Relaxed structures from a DFT study of Cd on Si's site in Si3N4 (P63/m)

They can include metastable forms and reference structures, such as a clean host or a free molecule. Learned potentials proposed many of the starting structures, and made any amorphous part.

A periodic cell (CdN96Si71, charge -2), relaxed in DD-r2SCAN (24.8% exact exchange):
168
Lattice="0 -13.1054 0 11.3496 -6.5527 0 -3.7832 6.5527 11.5686" pbc="T T T"
N 8.573 -15.271 0.727
Si 5.359 -14.621 0.736
Si 9.969 -14.255 0.734
N 1.368 -11.144 0.72
N 8.948 -11.139 0.747
Si -0.211 -10.449 0.729
N -0.009 -8.743 0.738
N 4.791 -8.713 0.722
N 7.563 -8.743 0.733
Si 1.575 -8.069 0.72
Si 9.146 -8.074 0.716
Si 6.193 -7.704 0.713
N 1.387 -6.36 0.705
N 8.965 -6.356 0.717
N 5.166 -4.586 0.705
Si 3.582 -3.904 0.676
N 1.008 -2.167 0.723
N 3.778 -2.191 0.701
Si 2.404 -1.154 0.725
N 5.169 -12.909 0.751
Si 7.363 -10.455 0.767
N 2.784 -4.422 2.076
N 7.568 -4.371 2.146
N 10.336 -17.51 2.166
Si 7.767 -15.767 2.174
N 6.191 -15.064 2.182
N 2.373 -13.309 2.166
N 9.932 -13.313 2.175
Si 5.155 -11.962 2.188
Si 2.203 -11.593 2.162
Si 9.774 -11.596 2.185
N 3.785 -10.92 2.168
N 6.546 -10.941 2.2
Si 3.99 -9.212 2.167
N 2.408 -8.523 2.163
N 9.979 -8.523 2.159
N 6.171 -6.758 2.154
Si 1.378 -5.415 2.16
Si 8.935 -5.411 2.162
Si 5.979 -5.039 2.164
N 0.006 -4.371 2.179
Si 0.209 -2.665 2.17
N 8.581 -15.272 3.608
Si 5.349 -14.624 3.639
Si 9.971 -14.258 3.618
N 5.176 -12.894 3.638
N 8.916 -11.158 3.619
N 1.38 -11.106 3.594
Si -0.212 -10.458 3.609
Si 7.358 -10.429 3.623
N -0.022 -8.761 3.619
N 4.794 -8.706 3.607
N 7.58 -8.733 3.593
Si 1.555 -8.087 3.603
Si 9.162 -8.068 3.611
Si 6.203 -7.704 3.601
N 1.273 -6.41 3.563
N 8.989 -6.355 3.604
N 5.165 -4.587 3.602
Si 3.551 -3.919 3.551
N 3.767 -2.189 3.589
N 0.985 -2.146 3.61
Si 2.393 -1.149 3.622
N 2.567 -4.443 4.736
Si 2.199 -11.561 5.046
N 6.21 -6.776 5.031
Si 1.296 -5.429 5.005
N 7.619 -4.367 4.994
N 2.292 -0.157 5.031
Si 5.174 -11.918 5.067
N 3.786 -10.896 5.057
N 6.54 -10.873 5.057
Si 3.989 -9.186 5.061
N 2.406 -8.494 5.056
N -1.43 -6.768 5.067
Si 8.961 -5.407 5.05
Si -1.63 -5.052 5.076
Si 6.027 -5.049 5.058
N -0.073 -4.378 5.077
Si 0.215 -2.684 5.064
Si 7.775 -2.666 5.057
N -1.37 -1.965 5.06
N 6.223 -1.932 5.064
N -0.982 2.14 5.059
N 8.586 -15.293 6.509
N 5.33 -12.797 6.514
N 8.873 -11.174 6.515
N 1.393 -11.097 6.501
Si -0.194 -10.439 6.497
Si 7.333 -10.417 6.519
N -0.003 -8.732 6.505
N 4.79 -8.681 6.509
N 7.569 -8.721 6.513
Si 9.155 -8.063 6.505
Si 1.576 -8.035 6.509
Si -1.385 -7.711 6.511
Si 6.201 -7.669 6.509
N 1.357 -6.334 6.51
N 8.978 -6.346 6.501
N 5.383 -4.669 6.509
Cd 3.458 -3.898 6.507
N 1.01 -2.156 6.507
N 3.823 -1.848 6.503
Si 5.391 -1.425 6.51
Si 2.391 -1.075 6.504
N -0.074 -4.378 7.95
Si 0.214 -2.684 7.95
N -0.981 2.14 7.934
Si 5.175 -11.918 7.961
N 3.787 -10.897 7.954
N 6.54 -10.873 7.984
Si 3.989 -9.186 7.956
N 2.407 -8.493 7.962
N -1.431 -6.768 7.956
N 6.209 -6.776 7.987
Si 1.295 -5.429 8.016
Si -1.632 -5.052 7.953
Si 6.027 -5.048 7.961
N 7.62 -4.367 8.019
Si 7.776 -2.665 7.962
N -1.372 -1.967 7.951
N 6.222 -1.932 7.955
N 2.294 -0.158 7.977
Si -2.388 1.145 7.952
Si 2.2 1.544 7.956
N 2.568 -4.445 8.278
Si 7.355 -10.428 9.422
N -0.021 -8.76 9.39
N 4.794 -8.707 9.41
N 7.577 -8.733 9.437
Si 1.556 -8.086 9.417
Si -1.377 -7.706 9.405
Si 6.201 -7.703 9.417
N -2.439 -4.608 9.412
N 5.165 -4.587 9.417
N 3.768 -2.19 9.421
N 0.985 -2.146 9.405
Si -2.19 -1.515 9.398
Si 5.35 -1.52 9.381
Si 2.395 -1.15 9.386
N -2.363 0.196 9.395
N 5.182 0.211 9.391
N 1.385 2.001 9.406
Si -0.209 2.648 9.381
N -2.768 4.388 9.41
N 1.27 -6.408 9.459
Si 3.551 -3.921 9.463
Si 5.156 -11.963 10.841
N 3.791 -10.922 10.839
Si 3.989 -9.213 10.85
Si -1.583 -5.046 10.845
Si 0.207 -2.664 10.844
Si 7.77 -2.663 10.845
N -1.375 -1.975 10.85
N 6.193 -1.959 10.838
N 2.379 -0.204 10.84
Si -2.412 1.142 10.837
Si 2.209 1.512 10.838
N -1.01 2.145 10.812
N 6.546 -10.939 10.858
N 2.411 -8.519 10.858
N -1.419 -6.761 10.852
N 6.166 -6.758 10.863
Si 1.374 -5.415 10.862
Si 5.981 -5.037 10.855
N -0.001 -4.37 10.852
N 2.781 -4.422 10.938
N 7.569 -4.371 10.866

A periodic cell (CdN96Si71, net moment 2 μB), relaxed in r2SCAN:
168
Lattice="0 -13.173 0 11.4081 -6.5865 0 -3.8027 6.5865 11.6245" pbc="T T T"
N 8.623 -15.33 0.732
Si 5.391 -14.693 0.727
Si 10.038 -14.339 0.733
N 5.216 -12.969 0.721
N 1.361 -11.214 0.717
N 8.99 -11.204 0.749
Si -0.218 -10.507 0.72
Si 7.404 -10.498 0.743
N 0.001 -8.795 0.705
N 4.817 -8.781 0.708
Si 1.583 -8.106 0.706
Si 9.208 -8.086 0.729
Si 6.197 -7.71 0.659
N 1.42 -6.382 0.718
N 9.032 -6.367 0.723
N 5.185 -4.478 0.673
Si 3.582 -3.876 0.71
N 1.033 -2.196 0.711
N 3.789 -2.165 0.73
Si 2.408 -1.147 0.718
N 7.605 -8.769 0.779
N 6.215 -6.597 1.872
N 3.779 -11.026 2.113
Si 3.964 -9.309 2.138
Si 6.02 -4.971 2.122
N 10.389 -17.584 2.179
Si 7.827 -15.803 2.193
N 6.231 -15.121 2.186
N 2.359 -13.394 2.178
N 10.056 -13.404 2.178
Si 5.178 -12.03 2.172
Si 2.187 -11.678 2.167
Si 9.85 -11.694 2.178
N 6.599 -11.03 2.186
N 2.404 -8.566 2.155
N 10.096 -8.526 2.157
Si 1.409 -5.443 2.178
Si 8.966 -5.415 2.176
N 0.019 -4.408 2.178
N 2.801 -4.41 2.174
N 7.627 -4.331 2.193
Si 0.242 -2.699 2.165
N 8.628 -15.292 3.641
Si 5.389 -14.689 3.637
Si 10.058 -14.327 3.644
N 5.192 -12.962 3.635
N 9.007 -11.362 3.639
N 1.378 -11.206 3.626
Si 7.452 -10.639 3.635
Si -0.211 -10.502 3.63
N 4.664 -9.02 3.634
N 7.846 -8.97 3.629
N 0.013 -8.792 3.636
Si 1.604 -8.12 3.634
Si 9.317 -8.086 3.628
Cd 6.213 -7.622 3.633
N 1.442 -6.391 3.634
N 9.01 -6.38 3.631
N 5.204 -4.59 3.635
Si 3.61 -3.917 3.634
N 1.036 -2.211 3.626
N 3.804 -2.196 3.633
Si 2.417 -1.172 3.623
Si 5.178 -12.03 5.098
Si 2.186 -11.678 5.086
N 6.599 -11.03 5.086
Si 3.964 -9.308 5.13
N 2.405 -8.565 5.112
N -1.353 -6.817 5.113
Si 1.408 -5.443 5.09
Si 8.966 -5.414 5.087
Si -1.559 -5.108 5.101
Si 6.021 -4.969 5.148
N 0.018 -4.409 5.086
N 2.801 -4.411 5.095
N 7.628 -4.329 5.082
Si 0.24 -2.7 5.087
Si 7.828 -2.628 5.089
N -1.315 -1.941 5.1
N 6.23 -1.948 5.089
N 2.359 -0.221 5.067
N -1.019 2.176 5.08
N 3.779 -11.026 5.151
N 6.217 -6.597 5.393
N 5.216 -12.97 6.549
N 1.361 -11.212 6.533
N 8.989 -11.207 6.531
Si -0.218 -10.504 6.538
Si 7.403 -10.499 6.529
N 7.604 -8.77 6.485
Si 9.206 -8.086 6.529
N 9.03 -6.367 6.539
N 1.032 -2.2 6.539
N 3.789 -2.167 6.537
Si 5.39 -1.52 6.549
Si 2.407 -1.149 6.524
N 8.621 -15.324 6.552
N 0.002 -8.792 6.565
N 4.818 -8.781 6.559
Si 1.585 -8.105 6.561
Si -1.369 -7.751 6.562
Si 6.198 -7.71 6.606
N 1.419 -6.381 6.55
N 5.186 -4.479 6.599
Si 3.582 -3.878 6.559
Si 5.185 -12.014 7.993
N 3.798 -10.979 8.002
N 6.589 -10.99 7.982
Si 4.012 -9.261 8.013
N 2.427 -8.556 8.008
N -1.404 -6.789 8.003
Si 1.382 -5.427 7.999
Si -1.595 -5.069 7.993
Si 6.004 -5.057 8.012
N -0.006 -4.396 7.988
N 2.776 -4.399 8.006
N 7.602 -4.388 7.998
Si 0.202 -2.683 7.982
Si 7.81 -2.671 7.994
N -1.381 -1.97 7.98
N 6.231 -1.958 8.001
N 2.378 -0.2 7.961
Si -2.425 1.162 7.993
Si 2.203 1.523 7.983
N -1.028 2.186 7.991
N 6.171 -6.787 8.073
Si 7.391 -10.494 9.44
N 7.601 -8.778 9.431
N -2.433 -4.611 9.44
N 1.013 -2.186 9.424
Si -2.215 -1.515 9.433
Si 5.392 -1.512 9.448
Si 2.407 -1.155 9.4
N -2.39 0.208 9.442
N 5.213 0.212 9.444
N 1.37 1.985 9.426
Si -0.213 2.683 9.44
N -2.788 4.413 9.445
N -0.003 -8.773 9.456
N 4.821 -8.775 9.469
Si 1.591 -8.1 9.456
Si -1.387 -7.739 9.451
Si 6.213 -7.742 9.487
N 1.413 -6.374 9.451
N 5.174 -4.605 9.472
Si 3.592 -3.906 9.458
N 3.797 -2.188 9.451
N 2.366 -0.201 10.816
Si 5.179 -12.012 10.895
N 3.797 -10.979 10.904
N 6.58 -10.991 10.889
Si 4.006 -9.263 10.914
N 2.431 -8.543 10.903
N -1.423 -6.785 10.896
N 6.202 -6.79 10.927
Si 1.384 -5.426 10.902
Si -1.598 -5.063 10.891
Si 6.012 -5.068 10.912
N -0.004 -4.392 10.885
N 2.786 -4.4 10.915
N 7.602 -4.393 10.899
Si 0.207 -2.673 10.88
Si 7.811 -2.678 10.891
N -1.38 -1.975 10.881
N 6.226 -1.967 10.9
Si -2.42 1.159 10.894
Si 2.198 1.528 10.884
N -1.027 2.188 10.89

A periodic cell (CdN96Si71, charge -1, net moment 1 μB), relaxed in r2SCAN:
168
Lattice="0 -13.173 0 11.4081 -6.5865 0 -3.8027 6.5865 11.6245" pbc="T T T"
N 8.621 -15.323 0.73
Si 5.391 -14.69 0.727
Si 10.039 -14.338 0.732
N 5.214 -12.968 0.72
N 1.356 -11.217 0.716
N 8.991 -11.204 0.748
Si -0.219 -10.506 0.721
Si 7.402 -10.497 0.744
N -0.003 -8.794 0.7
N 4.818 -8.779 0.716
Si 1.585 -8.114 0.713
Si 9.207 -8.086 0.73
Si 6.198 -7.705 0.669
N 1.421 -6.385 0.719
N 9.048 -6.366 0.722
N 5.186 -4.474 0.673
Si 3.584 -3.876 0.713
N 1.033 -2.196 0.711
N 3.788 -2.164 0.731
Si 2.408 -1.144 0.721
N 7.608 -8.771 0.775
N 6.259 -6.58 1.856
N 3.773 -11.027 2.111
Si 6.029 -4.973 2.122
N 10.386 -17.58 2.178
Si 7.829 -15.794 2.194
N 6.232 -15.115 2.185
N 2.354 -13.394 2.179
N 10.059 -13.401 2.176
Si 5.166 -12.024 2.174
Si 2.191 -11.672 2.169
Si 9.849 -11.692 2.178
N 6.601 -11.037 2.183
Si 3.98 -9.302 2.176
N 2.393 -8.584 2.151
N 10.096 -8.526 2.158
Si 1.411 -5.446 2.179
Si 8.962 -5.413 2.175
N 0.021 -4.409 2.177
N 2.802 -4.41 2.175
N 7.632 -4.318 2.197
Si 0.242 -2.699 2.166
N 8.627 -15.276 3.641
Si 5.389 -14.684 3.637
Si 10.062 -14.324 3.644
N 5.191 -12.963 3.634
N 9.005 -11.359 3.639
N 1.369 -11.213 3.627
Si 7.444 -10.635 3.635
Si -0.211 -10.502 3.63
N 4.657 -8.959 3.634
N 7.846 -8.968 3.631
N 0.012 -8.792 3.636
Si 1.614 -8.13 3.634
Si 9.315 -8.084 3.629
Cd 6.217 -7.597 3.633
N 1.444 -6.395 3.634
N 9.019 -6.377 3.632
N 5.209 -4.584 3.635
Si 3.618 -3.919 3.635
N 1.036 -2.213 3.627
N 3.803 -2.195 3.633
Si 2.416 -1.169 3.624
Si 5.166 -12.025 5.095
Si 2.191 -11.672 5.086
N 6.601 -11.038 5.087
Si 3.98 -9.303 5.092
N 2.394 -8.584 5.116
N -1.35 -6.814 5.114
Si 1.411 -5.446 5.089
Si 8.963 -5.412 5.089
Si -1.56 -5.106 5.099
Si 6.029 -4.972 5.149
N 0.02 -4.41 5.085
N 2.803 -4.411 5.095
N 7.633 -4.317 5.08
Si 0.241 -2.7 5.088
Si 7.829 -2.62 5.087
N -1.313 -1.941 5.101
N 6.231 -1.943 5.09
N 2.354 -0.222 5.068
N -1.023 2.181 5.082
N 3.773 -11.028 5.153
N 6.255 -6.58 5.409
N 5.215 -12.97 6.549
N 1.356 -11.216 6.536
N 8.989 -11.207 6.531
Si -0.218 -10.504 6.539
Si 7.4 -10.497 6.526
N 7.607 -8.771 6.487
Si 9.205 -8.086 6.53
N 1.421 -6.384 6.549
N 9.047 -6.365 6.543
N 1.032 -2.201 6.541
N 3.788 -2.166 6.536
Si 5.39 -1.518 6.547
Si 2.406 -1.147 6.522
N 8.62 -15.317 6.552
N -0.002 -8.792 6.571
N 4.819 -8.781 6.552
Si 1.586 -8.113 6.555
Si -1.367 -7.749 6.562
Si 6.196 -7.705 6.595
N 5.188 -4.473 6.599
Si 3.585 -3.878 6.558
Si 5.182 -12.013 7.992
N 3.798 -10.979 8.011
N 6.59 -10.991 7.982
Si 4.014 -9.262 8.002
N 2.426 -8.558 8.008
N -1.404 -6.788 8.005
Si 1.383 -5.43 7.996
Si -1.594 -5.067 7.992
Si 6.005 -5.062 8.007
N -0.005 -4.397 7.983
N 2.778 -4.401 8.005
N 7.604 -4.39 7.997
Si 0.203 -2.684 7.985
Si 7.81 -2.672 7.992
N -1.38 -1.972 7.982
N 6.231 -1.958 8
N 2.376 -0.201 7.962
Si -2.421 1.161 7.994
Si 2.205 1.524 7.984
N -1.028 2.19 7.996
N 6.168 -6.789 8.075
Si 7.39 -10.493 9.438
N 7.601 -8.777 9.43
N 1.414 -6.375 9.449
N -2.434 -4.612 9.439
N 1.013 -2.189 9.427
N 3.797 -2.189 9.448
Si -2.214 -1.517 9.436
Si 5.391 -1.512 9.447
Si 2.404 -1.156 9.401
N -2.386 0.207 9.444
N 5.215 0.211 9.444
N 1.37 1.984 9.429
Si -0.211 2.684 9.442
N -2.788 4.413 9.444
N -0.002 -8.772 9.459
N 4.819 -8.777 9.467
Si 1.594 -8.101 9.454
Si -1.385 -7.739 9.452
Si 6.21 -7.744 9.485
N 5.176 -4.605 9.47
Si 3.593 -3.907 9.457
N 2.364 -0.205 10.813
Si 5.181 -12.013 10.896
N 3.798 -10.981 10.91
N 6.579 -10.988 10.887
Si 4.005 -9.265 10.913
N 2.431 -8.543 10.903
N -1.424 -6.784 10.896
N 6.202 -6.789 10.925
Si 1.381 -5.425 10.902
Si -1.596 -5.06 10.893
Si 6.013 -5.068 10.911
N -0.004 -4.391 10.876
N 2.787 -4.402 10.913
N 7.604 -4.394 10.899
Si 0.21 -2.673 10.892
Si 7.812 -2.679 10.892
N -1.381 -1.977 10.883
N 6.227 -1.968 10.899
Si -2.418 1.156 10.896
Si 2.199 1.523 10.889
N -1.027 2.188 10.892

A periodic cell (CdN96Si71, charge -2), relaxed in r2SCAN:
168
Lattice="0 -13.173 0 11.4081 -6.5865 0 -3.8027 6.5865 11.6245" pbc="T T T"
N 8.617 -15.349 0.731
Si 5.387 -14.696 0.74
Si 10.02 -14.328 0.737
N 1.374 -11.202 0.723
Si -0.212 -10.503 0.732
N -0.009 -8.788 0.741
N 4.816 -8.757 0.725
N 7.602 -8.789 0.736
Si 1.584 -8.111 0.723
Si 9.193 -8.116 0.719
Si 6.225 -7.743 0.717
N 1.395 -6.393 0.708
N 9.012 -6.389 0.72
N 5.192 -4.61 0.709
Si 3.6 -3.924 0.679
N 1.013 -2.177 0.726
N 3.798 -2.203 0.704
Si 2.416 -1.16 0.728
N 5.196 -12.976 0.755
N 8.993 -11.197 0.751
Si 7.401 -10.509 0.771
N 2.799 -4.445 2.086
N 10.389 -17.601 2.176
Si 7.807 -15.849 2.185
N 6.223 -15.142 2.193
N 2.384 -13.378 2.176
N 9.983 -13.382 2.185
Si 5.182 -12.023 2.199
Si 2.214 -11.653 2.173
Si 9.824 -11.656 2.195
N 3.805 -10.977 2.179
N 6.58 -10.998 2.211
Si 4.01 -9.26 2.177
N 2.422 -8.567 2.173
N 10.031 -8.567 2.17
N 6.203 -6.792 2.165
Si 1.385 -5.443 2.17
Si 8.981 -5.439 2.173
Si 6.01 -5.065 2.175
N 0.006 -4.394 2.19
N 7.607 -4.394 2.157
Si 0.21 -2.679 2.181
N 8.625 -15.35 3.626
Si 10.022 -14.332 3.635
N 1.387 -11.164 3.611
N 8.961 -11.216 3.637
Si -0.213 -10.512 3.626
Si 7.396 -10.483 3.641
N -0.022 -8.807 3.636
N 7.619 -8.778 3.611
N 4.818 -8.75 3.624
Si 1.564 -8.129 3.619
Si 9.21 -8.11 3.629
Si 6.235 -7.744 3.618
N 1.28 -6.443 3.58
N 9.035 -6.388 3.622
N 5.191 -4.611 3.62
Si 3.57 -3.94 3.569
N 0.991 -2.156 3.627
N 3.786 -2.201 3.607
Si 2.406 -1.155 3.64
Si 5.376 -14.699 3.658
N 5.203 -12.961 3.656
N 2.581 -4.467 4.759
Si 1.303 -5.457 5.029
N 7.658 -4.39 5.019
Si 5.201 -11.979 5.091
Si 2.21 -11.621 5.07
N 3.806 -10.952 5.082
N 6.573 -10.93 5.082
Si 4.01 -9.233 5.085
N 2.419 -8.537 5.081
N -1.438 -6.802 5.091
N 6.24 -6.81 5.056
Si 9.007 -5.435 5.075
Si -1.639 -5.078 5.1
Si 6.057 -5.075 5.083
N -0.072 -4.401 5.102
Si 0.216 -2.698 5.089
Si 7.815 -2.679 5.082
N -1.376 -1.975 5.085
N 6.255 -1.942 5.089
N 2.303 -0.158 5.056
N -0.987 2.151 5.083
N 8.631 -15.371 6.541
N 5.358 -12.863 6.546
N 1.4 -11.155 6.532
N 8.918 -11.232 6.546
Si -0.195 -10.493 6.529
N -0.003 -8.777 6.537
N 7.608 -8.766 6.544
N 4.815 -8.725 6.54
Si 1.584 -8.077 6.541
Si 9.202 -8.104 6.536
Si -1.392 -7.75 6.543
Si 6.233 -7.709 6.54
N 1.365 -6.367 6.542
N 9.024 -6.379 6.532
N 5.409 -4.691 6.541
Cd 3.474 -3.917 6.539
N 1.016 -2.167 6.539
N 3.843 -1.858 6.535
Si 5.419 -1.433 6.541
Si 2.403 -1.08 6.536
Si 7.371 -10.471 6.551
Si 5.202 -11.979 8
N 3.807 -10.953 7.993
N 6.574 -10.93 8.023
Si 4.01 -9.233 7.994
N 2.42 -8.536 8.001
N -1.438 -6.802 7.995
N 6.24 -6.81 8.025
Si -1.641 -5.078 7.992
Si 6.058 -5.074 7.998
N -0.074 -4.401 7.988
Si 0.215 -2.698 7.988
Si 7.816 -2.679 8
N -1.378 -1.977 7.989
N 6.255 -1.942 7.994
N 2.305 -0.159 8.015
Si -2.4 1.151 7.99
Si 2.212 1.552 7.995
N -0.986 2.15 7.972
Si 1.302 -5.457 8.055
N 7.659 -4.389 8.057
N 2.582 -4.469 8.318
N -0.021 -8.805 9.435
Si -2.201 -1.523 9.443
Si 5.378 -1.528 9.426
Si 2.407 -1.156 9.431
N -2.375 0.197 9.44
N 5.209 0.212 9.436
Si -0.21 2.661 9.426
Si 7.393 -10.482 9.468
N 4.818 -8.751 9.456
N 7.616 -8.778 9.482
Si 1.564 -8.127 9.463
Si -1.385 -7.745 9.451
Si 6.233 -7.743 9.463
N 1.277 -6.442 9.505
N -2.452 -4.632 9.457
N 5.192 -4.611 9.462
Si 3.57 -3.942 9.508
N 0.99 -2.157 9.45
N 3.787 -2.202 9.465
N 1.392 2.012 9.451
N -2.782 4.411 9.456
Si 5.183 -12.025 10.894
N 3.81 -10.978 10.891
N 6.58 -10.996 10.91
Si 4.009 -9.26 10.902
N 2.424 -8.562 10.911
N -1.427 -6.796 10.904
N 6.198 -6.792 10.916
Si 1.381 -5.443 10.916
Si -1.591 -5.072 10.897
Si 6.011 -5.063 10.908
N -0.001 -4.393 10.905
N 7.608 -4.394 10.918
Si 0.208 -2.677 10.896
Si 7.81 -2.676 10.898
N -1.381 -1.985 10.902
N 6.225 -1.969 10.89
N 2.391 -0.205 10.892
Si -2.424 1.148 10.889
Si 2.22 1.52 10.89
N -1.015 2.156 10.864
N 2.796 -4.445 10.99
